Relaxed crystal structures

Ni9Al4Si12 (F-43m), relaxed in r2SCAN:
{"group": "F-43m", "cell": {"a": 10.884}, "sites": [["Ni", "4a", 0, 0, 0], ["Ni", "24f", 0.256, 0, 0], ["Ni", "4c", 0.25, 0.25, 0.25], ["Ni", "4d", 0.75, 0.75, 0.75], ["Al", "16e", 0.1292, 0.1292, 0.1292], ["Si", "16e", 0.8729, 0.8729, 0.8729], ["Si", "16e", 0.3736, 0.3736, 0.3736], ["Si", "16e", 0.6241, 0.6241, 0.6241]]}

Ni9Al8Si8 (F-43m), relaxed in r2SCAN:
{"group": "F-43m", "cell": {"a": 10.995}, "sites": [["Ni", "4a", 0, 0, 0], ["Ni", "24f", 0.2479, 0, 0], ["Ni", "4c", 0.25, 0.25, 0.25], ["Ni", "4d", 0.75, 0.75, 0.75], ["Al", "16e", 0.1297, 0.1297, 0.1297], ["Si", "16e", 0.8717, 0.8717, 0.8717], ["Si", "16e", 0.3746, 0.3746, 0.3746], ["Al", "16e", 0.6244, 0.6244, 0.6244]]}

Ni9Al6Si10 (Imm2), relaxed in r2SCAN:
{"group": "Imm2", "cell": {"a": 7.744, "b": 7.723, "c": 10.938}, "sites": [["Ni", "2a", 0, 0, 0], ["Ni", "2a", 0, 0, 0.2545], ["Ni", "2a", 0, 0, 0.7496], ["Ni", "8e", 0.2562, 0.2483, -0.0055], ["Ni", "2b", 0, 0.5, 0.7482], ["Ni", "2b", 0, 0.5, 0.2507], ["Al", "4c", 0.259, 0, 0.1282], ["Al", "4d", 0, 0.259, 0.8691], ["Al", "4c", 0.2482, 0, 0.6219], ["Si", "4c", 0.2549, 0, 0.8682], ["Si", "4d", 0, 0.2566, 0.1246], ["Si", "4c", 0.2531, 0, 0.3725], ["Si", "4d", 0, 0.2511, 0.6244], ["Si", "4d", 0, 0.2519, 0.3726]]}

Ni9Al6Si10 (R3m), relaxed in r2SCAN:
{"group": "R3m", "cell": {"a": 7.74, "c": 18.915}, "sites": [["Ni", "3a", 0, 0, 0], ["Ni", "3a", 0, 0, 0.2458], ["Ni", "3a", 0, 0, 0.7481], ["Ni", "9b", 0.1617, 0.8383, 0.0824], ["Ni", "9b", 0.8291, 0.1709, 0.9172], ["Al", "9b", 0.1727, 0.8273, 0.9553], ["Al", "9b", 0.8323, 0.1677, 0.7908], ["Si", "3a", 0, 0, 0.1279], ["Si", "3a", 0, 0, 0.8716], ["Si", "3a", 0, 0, 0.3731], ["Si", "3a", 0, 0, 0.6255], ["Si", "9b", 0.8279, 0.1721, 0.0422], ["Si", "9b", 0.4995, 0.5005, 0.8738]]}

Ni5Al4Si4 (P-43m), relaxed in r2SCAN:
{"group": "P-43m", "cell": {"a": 5.517}, "sites": [["Ni", "1a", 0, 0, 0], ["Ni", "3d", 0.5, 0, 0], ["Ni", "1b", 0.5, 0.5, 0.5], ["Al", "4e", 0.2576, 0.2576, 0.2576], ["Si", "4e", 0.7453, 0.7453, 0.7453]]}

Ni5Al3Si5 (R3m), relaxed in r2SCAN:
{"group": "R3m", "cell": {"a": 7.775, "c": 9.483}, "sites": [["Ni", "3a", 0, 0, 0], ["Ni", "3a", 0, 0, 0.4934], ["Ni", "9b", 0.8382, 0.1618, 0.1657], ["Al", "9b", 0.8285, 0.1715, 0.9111], ["Si", "9b", 0.171, 0.829, 0.0822], ["Si", "3a", 0, 0, 0.2553], ["Si", "3a", 0, 0, 0.7432]]}

Ni17Al12Si20 (I-43m), relaxed in r2SCAN:
{"group": "I-43m", "cell": {"a": 10.921}, "sites": [["Ni", "2a", 0, 0, 0], ["Ni", "12e", 0.2379, 0, 0], ["Ni", "8c", 0.2469, 0.2469, 0.2469], ["Ni", "12d", 0.25, 0.5, 0], ["Si", "8c", 0.1297, 0.1297, 0.1297], ["Si", "8c", 0.8677, 0.8677, 0.8677], ["Al", "24g", 0.1244, 0.1244, 0.6255], ["Si", "24g", 0.1243, 0.1243, 0.374]]}

Ni9Al6Si10 (Imm2), relaxed in PBEsol:
{"group": "Imm2", "cell": {"a": 7.739, "b": 7.719, "c": 10.938}, "sites": [["Ni", "2a", 0, 0, 0], ["Ni", "2a", 0, 0, 0.2543], ["Ni", "2a", 0, 0, 0.7496], ["Ni", "8e", 0.2562, 0.248, -0.0056], ["Ni", "2b", 0, 0.5, 0.7481], ["Ni", "2b", 0, 0.5, 0.2505], ["Al", "4c", 0.259, 0, 0.1282], ["Al", "4d", 0, 0.2591, 0.8691], ["Al", "4c", 0.2482, 0, 0.6216], ["Si", "4c", 0.2549, 0, 0.8681], ["Si", "4d", 0, 0.2566, 0.1245], ["Si", "4c", 0.2527, 0, 0.3727], ["Si", "4d", 0, 0.2508, 0.6242], ["Si", "4d", 0, 0.2516, 0.3725]]}

Ni9Al6Si10 (R3m), relaxed in r2SCAN:
{"group": "R3m", "cell": {"a": 3.875, "c": 75.533}, "sites": [["Ni", "3a", 0, 0, 0.125], ["Ni", "3a", 0, 0, 0.1891], ["Ni", "3a", 0, 0, 0.3118], ["Ni", "3a", 0, 0, 0.3762], ["Ni", "3a", 0, 0, 0.5015], ["Ni", "3a", 0, 0, 0.5627], ["Ni", "3a", 0, 0, 0.6883], ["Ni", "3a", 0, 0, 0.7496], ["Ni", "3a", 0, 0, 0.9385], ["Al", "3a", 0, 0, 0.032], ["Al", "3a", 0, 0, 0.1555], ["Al", "3a", 0, 0, 0.3429], ["Al", "3a", 0, 0, 0.5945], ["Al", "3a", 0, 0, 0.7817], ["Al", "3a", 0, 0, 0.8448], ["Si", "3a", 0, 0, 0.0943], ["Si", "3a", 0, 0, 0.2195], ["Si", "3a", 0, 0, 0.2812], ["Si", "3a", 0, 0, 0.4068], ["Si", "3a", 0, 0, 0.4693], ["Si", "3a", 0, 0, 0.5326], ["Si", "3a", 0, 0, 0.6568], ["Si", "3a", 0, 0, 0.7197], ["Si", "3a", 0, 0, 0.9072], ["Si", "3a", 0, 0, 0.9687]]}

Ni9Al6Si10 (R-3m), relaxed in r2SCAN:
{"group": "R-3m", "cell": {"a": 3.886, "c": 75.073}, "sites": [["Ni", "3a", 0, 0, 0], ["Ni", "6c", 0, 0, 0.1867], ["Ni", "6c", 0, 0, 0.2502], ["Ni", "6c", 0, 0, 0.376], ["Ni", "6c", 0, 0, 0.437], ["Al", "6c", 0, 0, 0.0315], ["Al", "6c", 0, 0, 0.0944], ["Al", "6c", 0, 0, 0.469], ["Si", "6c", 0, 0, 0.1562], ["Si", "6c", 0, 0, 0.2176], ["Si", "6c", 0, 0, 0.2811], ["Si", "6c", 0, 0, 0.3441], ["Si", "6c", 0, 0, 0.4056]]}
